Relaxed structures from a DFT study of SiHI2 adsorbed on Si-terminated tetragonal MoSi2(112) precovered with 19.4 Mo per nm²

They can include metastable forms and reference structures, such as a clean host or a free molecule. Learned potentials proposed many of the starting structures, and made any amorphous part.

A slab (HI2Mo48Si61), relaxed in rev-vdW-DF2 with the first 48 atoms held:
112
Lattice="12.8556 0 0 -3.222 9.6417 0 0 0 27.5" pbc="T T F"
Si 3.178 3.18 6
Si 9.606 3.18 6
Si -0.039 6.394 6
Si 6.389 6.394 6
Si 3.172 9.608 6
Si 9.6 9.608 6
Si 5.609 2.397 6.673
Si 12.036 2.397 6.673
Si 2.392 5.611 6.673
Si 8.82 5.611 6.673
Si -0.825 8.825 6.673
Si 5.603 8.825 6.673
Mo 1.581 1.583 7.321
Mo 8.009 1.583 7.321
Mo 4.793 4.797 7.321
Mo 11.22 4.797 7.321
Mo 1.576 8.011 7.321
Mo 8.004 8.011 7.321
Si 3.982 0.769 7.968
Si 10.41 0.769 7.968
Si 0.765 3.983 7.968
Si 7.193 3.983 7.968
Si 3.977 7.197 7.968
Si 10.404 7.197 7.968
Si 3.196 3.199 8.641
Si 9.624 3.199 8.641
Si -0.02 6.413 8.641
Si 6.407 6.413 8.641
Si 3.191 9.627 8.641
Si 9.619 9.627 8.641
Mo 5.597 2.385 9.289
Mo 12.024 2.385 9.289
Mo 2.38 5.599 9.289
Mo 8.808 5.599 9.289
Mo -0.836 8.813 9.289
Mo 5.591 8.813 9.289
Si 1.57 1.571 9.937
Si 7.997 1.571 9.937
Si 4.781 4.785 9.937
Si 11.209 4.785 9.937
Si 1.564 7.999 9.937
Si 7.992 7.999 9.937
Si 4 0.787 10.609
Si 10.428 0.787 10.609
Si 0.784 4.001 10.609
Si 7.212 4.001 10.609
Si 3.995 7.215 10.609
Si 10.423 7.215 10.609
Mo 3.184 3.183 11.274
Mo 9.611 3.19 11.273
Mo -0.022 6.407 11.295
Mo 6.391 6.401 11.26
Mo 3.185 9.602 11.28
Mo 9.607 9.629 11.267
Si 5.603 2.37 11.888
Si 12.014 2.389 11.935
Si 2.373 5.585 11.938
Si 8.801 5.608 11.912
Si -0.837 8.819 11.929
Si 5.585 8.798 11.911
Si 8.013 8.026 12.519
Si 1.575 1.606 12.594
Si 8.029 1.562 12.581
Si 4.804 4.774 12.566
Si 11.217 4.824 12.559
Si 1.597 8.025 12.587
Mo 4.014 0.788 13.209
Mo 10.429 0.797 13.225
Mo 7.226 3.991 13.171
Mo 3.996 7.178 13.236
Mo 10.412 7.254 13.215
Mo 0.778 4.023 13.251
Si 12.843 0.014 13.927
Si 3.183 3.187 13.944
Si 9.573 3.191 13.943
Si 6.387 6.387 13.937
Si 3.214 9.561 13.95
Si -0.014 6.447 13.981
Si 5.816 2.354 14.476
Si 8.811 5.7 14.571
Si 5.604 8.775 14.553
Si -0.814 8.863 14.626
Si 11.971 2.466 14.672
Si 2.454 5.591 14.699
Mo 11.176 4.934 15.092
Mo 8.015 8.107 15.07
Mo 8.072 1.434 15.228
Mo 1.476 1.673 15.235
Mo 4.982 4.664 15.158
Mo 1.63 8.066 15.239
Mo 3.957 1.373 15.924
Mo 7.602 3.918 15.98
Mo 10.504 0.715 16.08
Mo 0.747 4.101 16.114
Mo 4.282 6.977 16.079
Mo 10.266 7.267 16.204
Mo 7.234 6.269 16.626
Mo 0.157 0.023 16.708
Mo 10.198 3.128 16.675
Mo 3.123 3.957 16.724
Mo -0.194 6.518 16.804
Mo 3.099 9.556 16.75
Mo 5.85 2.412 17.033
Mo 5.455 8.805 17.098
Mo -0.403 8.977 17.062
Mo 2.143 6.323 17.315
Mo -0.359 2.252 17.505
Mo 9.427 5.425 17.589
Si 10.029 2.9 19.042
H 9.367 2.098 20.119
I -0.282 2.392 20.226
I 9.662 5.303 20.316

A slab (HI2Mo48Si61), relaxed in rev-vdW-DF2 with the first 48 atoms held:
112
Lattice="12.8556 0 0 -3.222 9.6417 0 0 0 27.5" pbc="T T F"
Si 3.178 3.18 6
Si 9.606 3.18 6
Si -0.039 6.394 6
Si 6.389 6.394 6
Si 3.172 9.608 6
Si 9.6 9.608 6
Si 5.609 2.397 6.673
Si 12.036 2.397 6.673
Si 2.392 5.611 6.673
Si 8.82 5.611 6.673
Si -0.825 8.825 6.673
Si 5.603 8.825 6.673
Mo 1.581 1.583 7.321
Mo 8.009 1.583 7.321
Mo 4.793 4.797 7.321
Mo 11.22 4.797 7.321
Mo 1.576 8.011 7.321
Mo 8.004 8.011 7.321
Si 3.982 0.769 7.968
Si 10.41 0.769 7.968
Si 0.765 3.983 7.968
Si 7.193 3.983 7.968
Si 3.977 7.197 7.968
Si 10.404 7.197 7.968
Si 3.196 3.199 8.641
Si 9.624 3.199 8.641
Si -0.02 6.413 8.641
Si 6.407 6.413 8.641
Si 3.191 9.627 8.641
Si 9.619 9.627 8.641
Mo 5.597 2.385 9.289
Mo 12.024 2.385 9.289
Mo 2.38 5.599 9.289
Mo 8.808 5.599 9.289
Mo -0.836 8.813 9.289
Mo 5.591 8.813 9.289
Si 1.57 1.571 9.937
Si 7.997 1.571 9.937
Si 4.781 4.785 9.937
Si 11.209 4.785 9.937
Si 1.564 7.999 9.937
Si 7.992 7.999 9.937
Si 4 0.787 10.609
Si 10.428 0.787 10.609
Si 0.784 4.001 10.609
Si 7.212 4.001 10.609
Si 3.995 7.215 10.609
Si 10.423 7.215 10.609
Mo 3.188 3.183 11.284
Mo 9.612 3.186 11.265
Mo -0.027 6.407 11.288
Mo 6.39 6.402 11.256
Mo 3.18 9.604 11.279
Mo 9.607 9.625 11.274
Si 5.606 2.371 11.896
Si 12.013 2.389 11.937
Si 2.365 5.584 11.942
Si 8.803 5.604 11.904
Si -0.836 8.813 11.93
Si 5.582 8.801 11.914
Si 11.22 4.812 12.547
Si 8.013 8.025 12.52
Si 1.574 1.605 12.602
Si 8.024 1.567 12.579
Si 4.809 4.778 12.563
Si 1.591 8.024 12.589
Mo 4.015 0.79 13.221
Mo 10.424 0.798 13.231
Mo 0.765 4.019 13.243
Mo 7.236 3.994 13.167
Mo 3.993 7.186 13.238
Mo 10.411 7.239 13.224
Si 12.851 0.003 13.938
Si 3.196 3.183 13.938
Si 6.389 6.406 13.913
Si 9.566 3.176 13.953
Si -0.012 6.422 14.005
Si 3.195 9.565 13.956
Si 5.798 2.378 14.502
Si 8.775 5.7 14.56
Si 5.59 8.779 14.561
Si -0.791 8.868 14.612
Si 11.987 2.459 14.678
Si 2.409 5.631 14.675
Mo 5.018 4.707 15.133
Mo 11.135 4.918 15.091
Mo 7.998 8.112 15.074
Mo 8.052 1.446 15.248
Mo 1.505 1.646 15.223
Mo 1.62 8.041 15.24
Mo 3.979 1.332 15.954
Mo 7.591 3.929 15.994
Mo 10.476 0.75 16.084
Mo 0.675 4.152 16.13
Mo 4.239 6.968 16.084
Mo 10.305 7.276 16.131
Mo 10.195 3.152 16.638
Mo 3.087 3.954 16.63
Mo 7.202 6.289 16.606
Mo 0.102 0.005 16.738
Mo 3.078 9.595 16.728
Mo -0.159 6.501 16.845
Mo -0.439 8.96 17.05
Mo 5.852 2.491 17.125
Mo 5.447 8.827 17.092
Mo -0.317 2.226 17.4
Mo 9.522 5.445 17.48
Mo 2.208 6.284 17.475
Si 2.989 3.782 19
I 5.505 3.325 19.791
H 2.292 3.159 20.175
I 2.555 6.376 20.181

A slab (HI2Mo48Si61), relaxed in rev-vdW-DF2 with the first 48 atoms held:
112
Lattice="12.8556 0 0 -3.222 9.6417 0 0 0 27.5" pbc="T T F"
Si 3.178 3.18 6
Si 9.606 3.18 6
Si -0.039 6.394 6
Si 6.389 6.394 6
Si 3.172 9.608 6
Si 9.6 9.608 6
Si 5.609 2.397 6.673
Si 12.036 2.397 6.673
Si 2.392 5.611 6.673
Si 8.82 5.611 6.673
Si -0.825 8.825 6.673
Si 5.603 8.825 6.673
Mo 1.581 1.583 7.321
Mo 8.009 1.583 7.321
Mo 4.793 4.797 7.321
Mo 11.22 4.797 7.321
Mo 1.576 8.011 7.321
Mo 8.004 8.011 7.321
Si 3.982 0.769 7.968
Si 10.41 0.769 7.968
Si 0.765 3.983 7.968
Si 7.193 3.983 7.968
Si 3.977 7.197 7.968
Si 10.404 7.197 7.968
Si 3.196 3.199 8.641
Si 9.624 3.199 8.641
Si -0.02 6.413 8.641
Si 6.407 6.413 8.641
Si 3.191 9.627 8.641
Si 9.619 9.627 8.641
Mo 5.597 2.385 9.289
Mo 12.024 2.385 9.289
Mo 2.38 5.599 9.289
Mo 8.808 5.599 9.289
Mo -0.836 8.813 9.289
Mo 5.591 8.813 9.289
Si 1.57 1.571 9.937
Si 7.997 1.571 9.937
Si 4.781 4.785 9.937
Si 11.209 4.785 9.937
Si 1.564 7.999 9.937
Si 7.992 7.999 9.937
Si 4 0.787 10.609
Si 10.428 0.787 10.609
Si 0.784 4.001 10.609
Si 7.212 4.001 10.609
Si 3.995 7.215 10.609
Si 10.423 7.215 10.609
Mo 3.186 3.18 11.278
Mo 9.61 3.183 11.266
Mo -0.025 6.404 11.295
Mo 6.391 6.403 11.255
Mo 3.182 9.605 11.284
Mo 9.608 9.628 11.279
Si 5.603 2.372 11.889
Si 12.011 2.385 11.939
Si 2.368 5.583 11.945
Si 8.808 5.609 11.894
Si -0.834 8.815 11.938
Si 5.579 8.799 11.916
Si 8.011 8.031 12.517
Si 1.577 1.606 12.606
Si 8.027 1.565 12.582
Si 4.805 4.776 12.557
Si 11.213 4.811 12.551
Si 1.598 8.016 12.607
Mo 4.024 0.788 13.221
Mo 10.418 0.802 13.243
Mo 0.772 4.008 13.235
Mo 7.238 4.003 13.155
Mo 3.993 7.178 13.235
Mo 10.408 7.238 13.187
Si 6.381 6.401 13.925
Si 0.011 0.003 13.968
Si 3.165 3.201 13.95
Si 9.566 3.162 13.959
Si -0.011 6.426 14.013
Si 3.213 9.566 13.977
Si 5.845 2.388 14.473
Si 8.77 5.71 14.526
Si 5.591 8.774 14.567
Si 11.984 2.455 14.69
Si 2.42 5.611 14.695
Si -0.733 8.868 14.701
Mo 4.996 4.683 15.136
Mo 11.139 4.902 15.102
Mo 7.998 8.124 15.07
Mo 8.057 1.429 15.283
Mo 1.492 1.668 15.262
Mo 1.683 8.06 15.26
Mo 3.992 1.369 15.86
Mo 7.632 3.953 15.982
Mo 10.329 7.317 16
Mo 10.479 0.765 16.102
Mo 0.686 4.193 16.1
Mo 4.249 6.937 16.093
Mo 7.246 6.263 16.643
Mo 10.194 3.189 16.669
Mo 3.11 4.017 16.695
Mo -0.126 6.611 16.797
Mo -3.166 9.618 16.848
Mo 3.145 9.516 16.853
Mo 5.821 2.51 17.033
Mo 5.468 8.788 17.108
Mo -0.486 9.203 17.199
Mo -0.317 2.273 17.398
Mo 9.534 5.561 17.537
Mo 2.218 6.217 17.507
Si -1.981 7.685 18.473
I 4.747 0.66 19.024
H 9.972 6.511 19.213
I 2.479 6.28 20.133
